Relaxed structures from a DFT study of Cl substituting for Co at the Σ11 (113)[1-10] symmetric tilt grain boundary in fluorite CoSi2

They can include metastable forms and reference structures, such as a clean host or a free molecule. Learned potentials proposed many of the starting structures, and made any amorphous part.

A periodic cell (ClCo59Si120), relaxed in r2SCAN with the first 26 atoms held:
180
Lattice="9.3966 6.233 0 -5.638 6.233 0 0 0 24.167" pbc="T T T"
Si -1.751 3.025 0.036
Si 1.753 2.995 0.038
Si 3.632 9.229 0.038
Si 0.128 9.258 0.036
Si -3.774 4.719 1.103
Si 3.744 4.719 1.103
Si 0.012 4.784 1.135
Si 1.891 11.017 1.135
Si -1.89 6.442 1.382
Si 5.627 6.442 1.382
Si 0.009 0.153 1.489
Si 1.889 6.386 1.489
Si 1.903 6.186 22.574
Si 3.783 12.419 22.574
Si -1.891 6.326 22.694
Si 5.626 6.326 22.694
Co -0.003 2.228 22.853
Co 1.876 8.461 22.853
Si -3.765 4.527 23.04
Si 3.752 4.527 23.04
Si -0.001 4.692 23.037
Si 1.878 10.925 23.037
Co -3.831 6.83 24.094
Co 3.687 6.83 24.094
Co 0.06 6.886 24.142
Co 7.578 6.886 24.142
Co -1.872 4.108 2.03
Co 5.643 4.107 2.03
Co 1.87 4.043 2.052
Co 3.748 10.278 2.051
Si 1.881 1.765 2.292
Si -0.005 8.03 2.285
Si 3.761 7.998 2.285
Si 7.519 8.03 2.286
Si -0.011 3.484 3.286
Si 3.768 3.482 3.27
Si 1.867 9.717 3.283
Si 5.645 9.716 3.267
Co 5.641 7.435 3.446
Co 0 1.209 3.484
Co -1.877 7.436 3.452
Co 1.875 7.442 3.474
Si 1.876 5.186 4.048
Si 3.757 11.421 4.044
Si -1.881 5.194 4.054
Si 5.639 5.192 4.051
Si -3.752 6.878 4.737
Si -0.006 6.881 4.734
Si 3.762 6.868 4.71
Si 7.509 6.877 4.731
Co -3.762 4.62 5.242
Co 3.757 4.619 5.244
Co -0.001 4.626 5.256
Co 1.877 10.856 5.254
Si -1.88 8.547 5.549
Si 5.641 8.546 5.535
Si 1.875 8.552 5.541
Si -0.003 2.322 5.554
Si -1.885 4.04 6.425
Si 1.879 4.038 6.437
Si 5.631 4.046 6.429
Si 3.759 10.275 6.418
Co 1.877 1.747 6.749
Co 0 7.981 6.747
Co 3.759 7.962 6.71
Co 7.511 7.975 6.743
Si -3.765 5.725 7.241
Si 3.75 5.716 7.242
Si 7.523 5.723 7.247
Si 0.001 5.723 7.251
Si -0.002 1.166 7.932
Si -1.88 7.41 7.946
Si 1.883 7.421 7.934
Si 5.629 7.407 7.938
Co 1.876 5.149 8.504
Co -1.884 5.163 8.479
Co 5.624 5.168 8.492
Co 3.761 11.383 8.501
Si 3.776 9.079 8.65
Si -1.893 2.876 8.719
Si -0.002 9.117 8.718
Si 1.881 2.871 8.751
Si -0.051 4.557 9.646
Si -3.672 4.583 9.684
Si 3.786 4.556 9.695
Si 1.812 10.857 9.662
Co -0.022 2.265 9.968
Co -1.864 8.489 9.987
Co 5.602 8.512 9.982
Co 1.928 8.593 9.972
Si 1.885 6.322 10.348
Si 0 0.02 10.5
Si -1.871 6.15 10.561
Si 5.656 6.147 10.561
Co 3.768 10.216 10.761
Si 1.885 1.542 10.917
Si 3.764 7.785 10.94
Si 0.047 7.908 10.921
Si 7.478 7.855 10.92
Co -3.8 5.549 12.037
Co 7.605 5.649 12.019
Co -0.018 5.736 11.952
Si -0.166 3.135 12.064
Si 3.988 3.217 12.065
Cl 1.758 4.265 12.056
Co 3.939 5.711 12.071
Si 1.995 9.5 12.112
Si 5.56 9.452 12.107
Si 1.875 1.472 13.166
Si 0.029 7.779 13.186
Si 3.777 7.762 13.219
Si 7.518 7.753 13.185
Si -1.874 6.06 13.49
Si 5.684 6.076 13.537
Si 3.775 12.332 13.56
Si 1.915 6.23 13.743
Co -0.006 2.193 14.13
Co -1.872 8.405 14.105
Co 5.648 8.404 14.135
Co 1.901 8.483 14.145
Si -3.753 4.471 14.367
Si 3.8 4.467 14.413
Si 1.887 10.752 14.376
Si -0.054 4.452 14.483
Si 1.891 2.764 15.348
Si -1.888 2.773 15.38
Si -0.001 9.01 15.377
Si 3.787 9.011 15.392
Co 1.876 5.043 15.581
Co -1.907 5.062 15.575
Co 5.655 5.054 15.581
Co 3.767 11.285 15.571
Si 0.002 1.068 16.134
Si -1.881 7.306 16.133
Si 1.886 7.315 16.156
Si 5.639 7.299 16.151
Si -3.763 5.606 16.849
Si -0.012 5.616 16.83
Si 3.768 5.601 16.848
Si 7.529 5.615 16.83
Co 1.88 1.632 17.338
Co -0.001 7.864 17.343
Co 7.522 7.864 17.348
Co 3.764 7.858 17.356
Si 1.885 3.927 17.647
Si 3.768 10.165 17.649
Si -1.892 3.936 17.651
Si 5.637 3.934 17.655
Si 0.003 2.201 18.521
Si -1.879 8.426 18.529
Si 1.881 8.433 18.527
Si 5.644 8.428 18.537
Co 0 4.508 18.819
Co 1.885 10.74 18.824
Co -3.76 4.493 18.865
Co 3.759 4.491 18.861
Si 3.753 6.747 19.343
Si -3.764 6.752 19.333
Si 0.007 6.752 19.338
Si 7.526 6.751 19.34
Si -1.873 5.061 20.047
Si 1.874 5.06 20.042
Si 5.646 5.06 20.047
Si 3.756 11.294 20.048
Co 0.003 1.075 20.593
Co -1.877 7.296 20.593
Co 1.879 7.306 20.595
Co 5.642 7.295 20.597
Si -0.007 3.39 20.764
Si 3.764 3.351 20.829
Si 1.874 9.623 20.767
Si 5.643 9.584 20.831
Si 1.952 1.626 21.769
Si -0.08 7.881 21.786
Si 3.831 7.859 21.77
Si 7.439 7.881 21.787
Co 1.85 3.909 22.084
Co -1.854 3.962 22.098
Co 5.663 3.961 22.098
Co 3.729 10.142 22.086

A periodic cell (ClCo59Si120), relaxed in r2SCAN with the first 26 atoms held:
180
Lattice="9.3966 6.233 0 -5.638 6.233 0 0 0 24.167" pbc="T T T"
Si -1.751 3.025 0.036
Si 1.753 2.995 0.038
Si 3.632 9.229 0.038
Si 0.128 9.258 0.036
Si -3.774 4.719 1.103
Si 3.744 4.719 1.103
Si 0.012 4.784 1.135
Si 1.891 11.017 1.135
Si -1.89 6.442 1.382
Si 5.627 6.442 1.382
Si 0.009 0.153 1.489
Si 1.889 6.386 1.489
Si 1.903 6.186 22.574
Si 3.783 12.419 22.574
Si -1.891 6.326 22.694
Si 5.626 6.326 22.694
Co -0.003 2.228 22.853
Co 1.876 8.461 22.853
Si -3.765 4.527 23.04
Si 3.752 4.527 23.04
Si -0.001 4.692 23.037
Si 1.878 10.925 23.037
Co -3.831 6.83 24.094
Co 3.687 6.83 24.094
Co 0.06 6.886 24.142
Co 7.578 6.886 24.142
Co 1.869 4.044 2.046
Co -1.872 4.111 2.021
Co 5.644 4.107 2.018
Co 3.751 10.278 2.043
Si 1.885 1.768 2.278
Si 0 8.033 2.275
Si 3.761 8.002 2.278
Si 7.52 8.034 2.276
Si -0.015 3.49 3.273
Si 3.768 3.481 3.252
Si 1.87 9.713 3.262
Si 5.651 9.723 3.252
Co -1.872 7.443 3.438
Co 5.643 7.446 3.443
Co 0.001 1.218 3.474
Co 1.877 7.445 3.468
Si -1.871 5.207 4.032
Si 1.872 5.198 4.027
Si 5.639 5.207 4.024
Si 3.767 11.431 4.023
Si -3.749 6.885 4.705
Si -0.004 6.897 4.728
Si 3.764 6.881 4.697
Si 7.516 6.899 4.723
Co -3.743 4.633 5.219
Co -0.005 4.643 5.235
Co 3.758 4.628 5.21
Co 1.88 10.867 5.207
Si 0.005 2.34 5.536
Si -1.87 8.558 5.522
Si 1.873 8.565 5.527
Si 5.65 8.571 5.509
Si 5.639 4.049 6.371
Si -1.876 4.076 6.423
Si 1.874 4.056 6.388
Si 3.768 10.284 6.365
Co 1.892 1.759 6.704
Co -0.002 8.002 6.745
Co 3.757 7.988 6.698
Co 7.525 8.021 6.744
Si 7.553 5.758 7.147
Si 3.735 5.746 7.172
Si -3.736 5.756 7.194
Si -0.008 5.75 7.219
Si 0.016 1.21 7.925
Si -1.882 7.433 7.946
Si 1.883 7.424 7.925
Si 5.635 7.472 7.859
Co 1.853 5.173 8.448
Co 5.637 5.17 8.422
Co 3.807 11.413 8.406
Co -1.88 5.202 8.497
Si 3.79 9.099 8.639
Si -1.871 2.927 8.727
Si 1.879 2.858 8.651
Si 0.002 9.103 8.723
Si 3.768 4.534 9.45
Si 1.9 10.761 9.379
Si -3.693 4.648 9.658
Si -0.071 4.644 9.664
Co 0.036 2.366 9.988
Co -1.903 8.534 10.009
Co 1.942 8.559 9.979
Co 5.61 8.584 10.035
Si 5.878 6.417 10.117
Si 9.316 6.313 10.389
Si 1.85 6.28 10.461
Si -1.877 6.176 10.601
Co 1.892 4.04 10.742
Co 3.732 10.308 10.695
Si 1.861 1.543 10.934
Si 3.776 7.66 10.936
Si 0.021 7.953 10.955
Si 7.558 7.958 10.971
Cl 5.782 5.058 11.961
Co 0.024 5.657 11.999
Si 0.147 3.306 12.128
Co -3.97 5.675 12.078
Si 2.282 9.332 12.127
Si 5.372 9.559 12.131
Si 3.432 3.141 12.167
Co 3.49 5.544 12.269
Si 1.843 1.474 13.233
Si 3.726 7.656 13.232
Si 7.549 7.681 13.207
Si 0.003 7.793 13.183
Si -1.896 6.051 13.464
Si 1.789 6.119 13.65
Si 3.71 12.367 13.696
Si 5.601 6.218 13.922
Co -1.897 8.359 14.144
Co 5.623 8.42 14.101
Co 0.001 2.248 14.15
Co 1.885 8.476 14.162
Si -3.759 4.481 14.401
Si -0.025 4.504 14.403
Si 3.7 4.43 14.48
Si 1.912 10.667 14.642
Si -1.896 2.784 15.362
Si 1.877 2.771 15.407
Si -0.035 8.98 15.396
Si 3.779 9 15.418
Co 1.841 5.049 15.635
Co -1.895 5.057 15.552
Co 5.62 5.017 15.67
Co 3.801 11.276 15.658
Si 0.008 1.079 16.154
Si -1.885 7.288 16.17
Si 1.869 7.302 16.163
Si 5.629 7.321 16.214
Si -0.032 5.611 16.847
Si -3.735 5.61 16.885
Si 3.731 5.597 16.894
Si 7.526 5.622 16.901
Co 7.517 7.876 17.349
Co 1.883 1.628 17.371
Co -0.01 7.855 17.367
Co 3.751 7.858 17.375
Si -1.888 3.938 17.65
Si 1.873 3.921 17.684
Si 5.626 3.906 17.712
Si 3.766 10.15 17.7
Si -0.003 2.201 18.535
Si 1.872 8.425 18.546
Si -1.882 8.425 18.556
Si 5.64 8.431 18.559
Co -0.012 4.507 18.839
Co -3.751 4.489 18.882
Co 3.749 4.486 18.893
Co 1.879 10.736 18.86
Si 7.524 6.753 19.349
Si -3.766 6.747 19.357
Si 0.004 6.748 19.355
Si 3.746 6.744 19.358
Si -1.874 5.06 20.065
Si 1.863 5.059 20.059
Si 5.639 5.062 20.069
Si 3.758 11.293 20.062
Co 0 1.072 20.599
Co -1.878 7.292 20.608
Co 1.875 7.301 20.608
Co 5.64 7.295 20.602
Si 3.761 3.342 20.849
Si -0.012 3.387 20.776
Si 1.872 9.613 20.784
Si 5.646 9.58 20.845
Si 1.95 1.624 21.777
Si -0.081 7.879 21.797
Si 3.83 7.858 21.775
Si 7.438 7.879 21.794
Co 1.849 3.908 22.09
Co -1.855 3.959 22.106
Co 5.661 3.959 22.106
Co 3.731 10.141 22.091

A periodic cell (ClCo59Si120), relaxed in r2SCAN with the first 26 atoms held:
180
Lattice="9.3966 6.233 0 -5.638 6.233 0 0 0 24.167" pbc="T T T"
Si -1.751 3.025 0.036
Si 1.753 2.995 0.038
Si 3.632 9.229 0.038
Si 0.128 9.258 0.036
Si -3.774 4.719 1.103
Si 3.744 4.719 1.103
Si 0.012 4.784 1.135
Si 1.891 11.017 1.135
Si -1.89 6.442 1.382
Si 5.627 6.442 1.382
Si 0.009 0.153 1.489
Si 1.889 6.386 1.489
Si 1.903 6.186 22.574
Si 3.783 12.419 22.574
Si -1.891 6.326 22.694
Si 5.626 6.326 22.694
Co -0.003 2.228 22.853
Co 1.876 8.461 22.853
Si -3.765 4.527 23.04
Si 3.752 4.527 23.04
Si -0.001 4.692 23.037
Si 1.878 10.925 23.037
Co -3.831 6.83 24.094
Co 3.687 6.83 24.094
Co 0.06 6.886 24.142
Co 7.578 6.886 24.142
Co 1.869 4.041 2.044
Co -1.875 4.107 2.023
Co 5.646 4.108 2.021
Co 3.75 10.283 2.055
Si 1.879 1.763 2.289
Si -0.004 8.033 2.274
Si 3.769 8.008 2.279
Si 7.522 8.031 2.281
Si 3.776 3.48 3.247
Si -0.021 3.472 3.267
Si 1.869 9.738 3.277
Si 5.647 9.731 3.278
Co 5.65 7.449 3.449
Co 0 1.203 3.486
Co -1.879 7.438 3.453
Co 1.878 7.454 3.481
Si -1.889 5.2 4.03
Si 1.878 5.218 3.987
Si 5.654 5.207 4.025
Si 3.766 11.425 4.052
Si -0.001 6.89 4.704
Si 3.773 6.901 4.688
Si 7.507 6.883 4.743
Si -3.753 6.879 4.75
Co -0.017 4.613 5.239
Co 3.768 4.627 5.221
Co -3.744 4.642 5.269
Co 1.88 10.873 5.27
Si -0.039 2.284 5.541
Si -1.854 8.538 5.514
Si 1.891 8.58 5.503
Si 5.663 8.568 5.535
Si 1.878 3.887 6.103
Si -1.902 4.007 6.444
Si 5.655 4.038 6.425
Si 3.771 10.314 6.434
Co 3.784 8.011 6.723
Co 1.883 1.793 6.779
Co -0.014 8.013 6.758
Co 7.519 7.972 6.786
Si 4.023 5.829 7.047
Si -0.248 5.817 7.055
Si -3.74 5.728 7.278
Si 7.506 5.706 7.291
Si 1.891 7.751 7.858
Si -0.017 1.16 7.978
Si -1.885 7.433 8
Si 5.668 7.444 8.001
Cl 1.905 5.439 8.075
Co 3.767 11.398 8.527
Co -1.789 5.178 8.557
Co 5.554 5.162 8.563
Si 3.825 9.098 8.705
Si 1.877 2.656 8.796
Si -1.868 2.874 8.764
Si -0.049 9.106 8.778
Si -3.678 4.594 9.702
Si 1.806 10.796 9.681
Co 0.021 2.295 10.044
Si -0.218 4.544 10.006
Si 3.994 4.51 10.028
Co 1.9 8.422 9.997
Co 5.636 8.505 10.041
Co -1.902 8.454 10.078
Si 9.366 6.25 10.531
Co 1.888 4.008 10.695
Si -1.916 6.136 10.709
Si 5.695 6.156 10.673
Co 3.741 10.203 10.781
Si 1.873 6.23 10.902
Si 1.856 1.536 11.044
Si 3.787 7.77 10.983
Si 0.004 7.879 10.997
Si 7.526 7.908 10.996
Co 7.59 5.638 12.037
Co -3.848 5.599 12.088
Si 2.009 9.463 12.144
Si 5.508 9.463 12.147
Si 0.081 3.203 12.184
Si 3.655 3.176 12.187
Co 3.746 5.543 12.172
Co -0.001 5.6 12.158
Si -0.002 7.773 13.237
Si 7.534 7.759 13.228
Si 1.855 1.464 13.291
Si 3.752 7.704 13.252
Si 5.665 6.047 13.544
Si -1.897 6.045 13.555
Si 1.869 6.103 13.649
Si 3.736 12.322 13.618
Co 5.634 8.381 14.143
Co -0.001 2.191 14.195
Co -1.894 8.37 14.173
Co 1.887 8.427 14.165
Si -3.766 4.447 14.413
Si 3.755 4.445 14.433
Si -0.007 4.474 14.433
Si 1.876 10.702 14.413
Si -1.897 2.761 15.399
Si 1.881 2.764 15.421
Si -0.006 8.994 15.399
Si 3.768 8.99 15.404
Co -1.897 5.035 15.59
Co 1.879 5.035 15.62
Co 5.638 5.035 15.585
Co 3.758 11.264 15.605
Si -0.002 1.047 16.18
Si -1.884 7.274 16.184
Si 1.88 7.289 16.169
Si 5.634 7.279 16.163
Si -0.011 5.601 16.841
Si 7.512 5.599 16.841
Si -3.762 5.59 16.869
Si 3.765 5.592 16.863
Co 1.878 1.613 17.379
Co 3.761 7.847 17.369
Co 7.511 7.848 17.364
Co -0.002 7.851 17.364
Si -1.89 3.918 17.668
Si 1.882 3.915 17.678
Si 5.632 3.921 17.667
Si 3.762 10.148 17.669
Si -0.006 2.192 18.538
Si 1.879 8.424 18.535
Si 5.639 8.418 18.548
Si -1.877 8.419 18.55
Co -0.004 4.499 18.835
Co 1.879 10.731 18.835
Co -3.76 4.48 18.878
Co 3.76 4.483 18.875
Si -3.767 6.735 19.361
Si 0.006 6.741 19.353
Si 3.751 6.737 19.354
Si 7.522 6.74 19.353
Si -1.874 5.055 20.059
Si 1.873 5.055 20.053
Si 5.644 5.055 20.057
Si 3.752 11.287 20.054
Co -0.002 1.068 20.602
Co -1.876 7.291 20.604
Co 1.879 7.3 20.601
Co 5.639 7.29 20.604
Si 3.764 3.345 20.84
Si -0.009 3.383 20.774
Si 1.873 9.616 20.774
Si 5.643 9.576 20.841
Si 1.951 1.622 21.776
Si -0.079 7.878 21.793
Si 3.83 7.856 21.775
Si 7.437 7.876 21.795
Co 1.85 3.907 22.088
Co -1.855 3.958 22.104
Co 5.662 3.959 22.103
Co 3.73 10.139 22.09

A periodic cell (ClCo59Si120), relaxed in r2SCAN with the first 26 atoms held:
180
Lattice="9.3966 6.233 0 -5.638 6.233 0 0 0 24.167" pbc="T T T"
Si -1.751 3.025 0.036
Si 1.753 2.995 0.038
Si 3.632 9.229 0.038
Si 0.128 9.258 0.036
Si -3.774 4.719 1.103
Si 3.744 4.719 1.103
Si 0.012 4.784 1.135
Si 1.891 11.017 1.135
Si -1.89 6.442 1.382
Si 5.627 6.442 1.382
Si 0.009 0.153 1.489
Si 1.889 6.386 1.489
Si 1.903 6.186 22.574
Si 3.783 12.419 22.574
Si -1.891 6.326 22.694
Si 5.626 6.326 22.694
Co -0.003 2.228 22.853
Co 1.876 8.461 22.853
Si -3.765 4.527 23.04
Si 3.752 4.527 23.04
Si -0.001 4.692 23.037
Si 1.878 10.925 23.037
Co -3.831 6.83 24.094
Co 3.687 6.83 24.094
Co 0.06 6.886 24.142
Co 7.578 6.886 24.142
Co 1.868 4.045 2.048
Co -1.875 4.108 2.022
Co 5.643 4.109 2.024
Co 3.747 10.277 2.045
Si 1.874 1.767 2.277
Si -0.006 8.033 2.276
Si 3.754 8 2.279
Si 7.507 8.032 2.273
Si -0.017 3.489 3.272
Si 3.764 3.49 3.261
Si 1.862 9.722 3.276
Si 5.642 9.717 3.255
Co -1.883 7.445 3.438
Co 5.632 7.443 3.44
Co -0.016 1.217 3.469
Co 1.869 7.449 3.473
Si -1.894 5.205 4.033
Si 1.866 5.199 4.031
Si 5.627 5.203 4.037
Si 3.737 11.431 4.029
Si -3.765 6.879 4.694
Si -0.018 6.895 4.724
Si 3.754 6.883 4.708
Si 7.497 6.891 4.721
Co -3.781 4.629 5.215
Co -0.019 4.64 5.232
Co 3.748 4.635 5.23
Co 1.861 10.871 5.24
Si -0.032 2.335 5.527
Si -1.892 8.561 5.521
Si 1.859 8.568 5.534
Si 5.622 8.56 5.525
Si -1.906 4.054 6.39
Si 1.862 4.063 6.389
Si 5.62 4.073 6.417
Si 3.741 10.29 6.402
Co 1.853 1.753 6.683
Co -0.019 8.01 6.734
Co 3.741 7.988 6.707
Co 7.488 7.995 6.735
Si -3.809 5.746 7.195
Si 3.734 5.748 7.216
Si 7.5 5.743 7.223
Si -0.024 5.754 7.211
Si -0.021 1.19 7.901
Si -1.912 7.427 7.899
Si 1.86 7.439 7.923
Si 5.61 7.433 7.936
Co -1.938 5.186 8.42
Co 1.852 5.194 8.452
Co 5.62 5.2 8.486
Co 3.73 11.409 8.474
Si 1.847 2.882 8.613
Si -1.924 2.905 8.698
Si -0.023 9.143 8.7
Si 3.743 9.097 8.655
Si -3.716 4.597 9.647
Si -0.113 4.634 9.585
Si 3.797 4.62 9.62
Si 1.787 10.854 9.65
Co -0.005 2.34 9.927
Co -1.945 8.545 9.926
Co 5.587 8.521 10
Co 1.887 8.578 9.982
Si -0.059 0.067 10.434
Si 1.805 6.314 10.43
Si -1.937 6.183 10.476
Si 5.633 6.163 10.579
Co 1.851 4.04 10.709
Co 3.734 10.262 10.752
Si 1.844 1.556 10.855
Si 3.731 7.789 10.944
Si -0.049 7.969 10.889
Si 7.505 7.957 10.922
Co -0.067 5.698 11.77
Si 3.587 3.181 12.007
Si 0.063 3.253 12.005
Co -3.87 5.618 12.027
Co 7.6 5.666 12.023
Co 3.71 5.56 12.066
Si 2.002 9.472 12.108
Si 5.47 9.477 12.095
Si 1.836 1.488 13.106
Si -0.028 7.773 13.121
Si 3.75 7.66 13.212
Si 7.565 7.804 13.154
Si 1.743 6.026 13.285
Si -1.937 6.06 13.359
Si 5.722 6.089 13.433
Si 3.743 12.353 13.565
Si -0.065 4.599 14.041
Co 0.044 2.305 14.107
Si 4.024 4.411 14.066
Co 1.864 8.321 14.132
Co -1.929 8.409 14.074
Co 5.644 8.386 14.084
Si -3.735 4.465 14.358
Si 1.891 10.665 14.374
Si 1.875 2.534 15.334
Si -1.87 2.777 15.346
Si -0.037 8.992 15.337
Si 3.803 9.007 15.335
Co 5.609 5.04 15.521
Co -1.794 5.073 15.49
Co 3.774 11.272 15.542
Cl 1.998 4.931 15.941
Si -0.017 1.046 16.109
Si -1.88 7.314 16.108
Si 5.687 7.322 16.093
Si 1.898 7.579 16.207
Si -3.731 5.583 16.807
Si 7.52 5.593 16.797
Si -0.238 5.667 16.983
Si 4.055 5.674 17.035
Co 1.891 1.621 17.337
Co 0.019 7.836 17.329
Co 3.773 7.843 17.334
Co 7.529 7.855 17.315
Si -1.897 3.894 17.637
Si 3.778 10.162 17.633
Si 5.675 3.885 17.663
Si 1.909 3.738 17.985
Si -0.025 2.147 18.535
Si 5.655 8.421 18.536
Si -1.835 8.391 18.559
Si 1.905 8.444 18.569
Co -3.744 4.482 18.835
Co 0.003 4.487 18.825
Co 1.897 10.739 18.81
Co 3.799 4.475 18.893
Si -3.761 6.726 19.338
Si 7.523 6.742 19.33
Si 0.017 6.742 19.376
Si 3.768 6.755 19.38
Si 3.769 11.289 20.038
Si -1.876 5.053 20.061
Si 1.89 5.078 20.099
Si 5.677 5.065 20.079
Co 0.002 1.064 20.594
Co -1.873 7.285 20.598
Co 1.886 7.308 20.592
Co 5.65 7.301 20.6
Si -0.011 3.374 20.778
Si 1.879 9.634 20.776
Si 5.643 9.587 20.825
Si 3.783 3.332 20.86
Si 1.949 1.621 21.764
Si -0.079 7.876 21.802
Si 3.841 7.865 21.785
Si 7.443 7.879 21.792
Co 1.851 3.905 22.087
Co -1.855 3.96 22.099
Co 5.666 3.96 22.109
Co 3.731 10.146 22.081

A periodic cell (ClCo59Si120), relaxed in r2SCAN with the first 26 atoms held:
180
Lattice="9.3966 6.233 0 -5.638 6.233 0 0 0 24.167" pbc="T T T"
Si -1.751 3.025 0.036
Si 1.753 2.995 0.038
Si 3.632 9.229 0.038
Si 0.128 9.258 0.036
Si -3.774 4.719 1.103
Si 3.744 4.719 1.103
Si 0.012 4.784 1.135
Si 1.891 11.017 1.135
Si -1.89 6.442 1.382
Si 5.627 6.442 1.382
Si 0.009 0.153 1.489
Si 1.889 6.386 1.489
Si 1.903 6.186 22.574
Si 3.783 12.419 22.574
Si -1.891 6.326 22.694
Si 5.626 6.326 22.694
Co -0.003 2.228 22.853
Co 1.876 8.461 22.853
Si -3.765 4.527 23.04
Si 3.752 4.527 23.04
Si -0.001 4.692 23.037
Si 1.878 10.925 23.037
Co -3.831 6.83 24.094
Co 3.687 6.83 24.094
Co 0.06 6.886 24.142
Co 7.578 6.886 24.142
Co 1.869 4.044 2.048
Co -1.874 4.109 2.024
Co 5.643 4.111 2.026
Co 3.748 10.278 2.049
Si 1.883 1.769 2.288
Si -0.002 8.036 2.281
Si 3.755 8.002 2.285
Si 7.509 8.034 2.284
Si -0.016 3.494 3.281
Si 3.765 3.494 3.267
Si 1.866 9.725 3.277
Si 5.646 9.726 3.264
Co -0.008 1.218 3.475
Co -1.871 7.451 3.452
Co 1.872 7.45 3.479
Co 5.63 7.45 3.457
Si -1.88 5.211 4.035
Si 1.872 5.196 4.033
Si 5.631 5.207 4.042
Si 3.754 11.435 4.031
Si -3.758 6.894 4.714
Si -0.009 6.899 4.745
Si 3.756 6.89 4.726
Si 7.505 6.904 4.733
Co -3.755 4.644 5.223
Co -0.013 4.645 5.241
Co 3.752 4.638 5.233
Co 1.87 10.877 5.238
Si -0.018 2.342 5.54
Si -1.876 8.569 5.54
Si 1.864 8.57 5.534
Si 5.625 8.572 5.537
Si -1.889 4.078 6.422
Si 1.866 4.079 6.413
Si 5.623 4.067 6.413
Si 3.765 10.308 6.383
Co 1.87 1.777 6.712
Co 3.737 7.995 6.743
Co -0.004 8.011 6.771
Co 7.496 8.017 6.754
Si -0.014 5.744 7.221
Si 3.754 5.738 7.216
Si -3.758 5.762 7.209
Si 7.517 5.77 7.198
Si -0.005 1.221 7.92
Si -1.906 7.443 7.936
Si 1.872 7.45 7.936
Si 5.623 7.431 7.944
Co 3.772 11.435 8.448
Co -1.888 5.203 8.492
Co 1.873 5.228 8.478
Co 5.637 5.156 8.492
Si 3.75 9.142 8.638
Si -1.916 2.922 8.717
Si 1.883 2.885 8.663
Si -0.018 9.11 8.752
Si 1.874 10.987 9.542
Si -3.721 4.651 9.646
Si -0.091 4.619 9.654
Si 3.805 4.594 9.658
Co 0.003 2.345 9.972
Co -1.909 8.501 10.013
Co 5.527 8.597 9.987
Si -0.032 0.099 10.442
Si 1.849 6.347 10.423
Si 5.556 6.342 10.445
Si -1.908 6.103 10.634
Co 1.85 4.048 10.732
Co 3.672 10.249 10.717
Si 1.853 1.561 10.935
Si -0.016 7.683 10.886
Si 3.579 7.885 10.89
Si 7.47 8.012 10.928
Co 7.537 5.778 11.813
Cl 6.04 4.028 11.893
Co -3.846 5.62 12.045
Si 0.099 3.2 12.124
Si 3.444 3.217 12.138
Co 0.003 5.507 12.113
Co 3.582 5.676 12.065
Si 5.513 9.506 12.102
Si 2.399 9.589 12.379
Si 1.851 1.439 13.219
Si 3.758 7.647 13.21
Si 0.034 7.686 13.151
Si 7.51 7.767 13.166
Si -1.871 6.024 13.49
Si 1.848 6.062 13.614
Si 5.63 6.151 13.615
Si 3.706 12.304 13.59
Co -0.01 2.145 14.148
Co -1.882 8.368 14.089
Co 5.612 8.428 14.108
Co 1.919 8.39 14.194
Si -0.004 4.438 14.387
Si 3.749 4.432 14.397
Si -3.758 4.476 14.386
Si 1.935 10.618 14.631
Si -0.02 8.959 15.35
Si 1.884 2.731 15.38
Si -1.891 2.758 15.364
Si 3.794 8.976 15.428
Co 5.642 5.024 15.55
Co -1.878 5.032 15.556
Co 1.886 5.001 15.597
Co 3.795 11.272 15.63
Si -1.877 7.277 16.13
Si 5.642 7.282 16.138
Si 0.013 1.051 16.164
Si 1.895 7.251 16.167
Si -0.004 5.587 16.814
Si -3.732 5.588 16.863
Si 3.77 5.574 16.851
Si 7.52 5.612 16.864
Co 0.003 7.84 17.336
Co 7.516 7.854 17.34
Co 1.895 1.608 17.36
Co 3.776 7.826 17.372
Si -1.882 3.921 17.646
Si 5.635 3.907 17.646
Si 1.889 3.903 17.66
Si 3.782 10.135 17.682
Si 0.006 2.188 18.522
Si -1.866 8.41 18.536
Si 1.885 8.411 18.525
Si 5.65 8.415 18.545
Co 0.003 4.497 18.82
Co 1.881 10.722 18.827
Co -3.746 4.478 18.877
Co 3.769 4.473 18.865
Si -3.761 6.736 19.348
Si 0.009 6.74 19.339
Si 7.527 6.74 19.341
Si 3.757 6.729 19.356
Si 1.878 5.049 20.041
Si 3.758 11.284 20.049
Si 5.65 5.05 20.051
Si -1.864 5.053 20.052
Co 0.001 1.067 20.594
Co -1.873 7.289 20.599
Co 1.879 7.297 20.598
Co 5.646 7.286 20.601
Si 3.767 3.342 20.835
Si -0.006 3.383 20.767
Si 1.874 9.611 20.77
Si 5.648 9.574 20.84
Si 1.952 1.623 21.769
Si -0.078 7.877 21.788
Si 3.831 7.855 21.768
Si 7.441 7.876 21.792
Co 1.851 3.907 22.083
Co -1.853 3.959 22.101
Co 5.663 3.958 22.101
Co 3.73 10.139 22.086
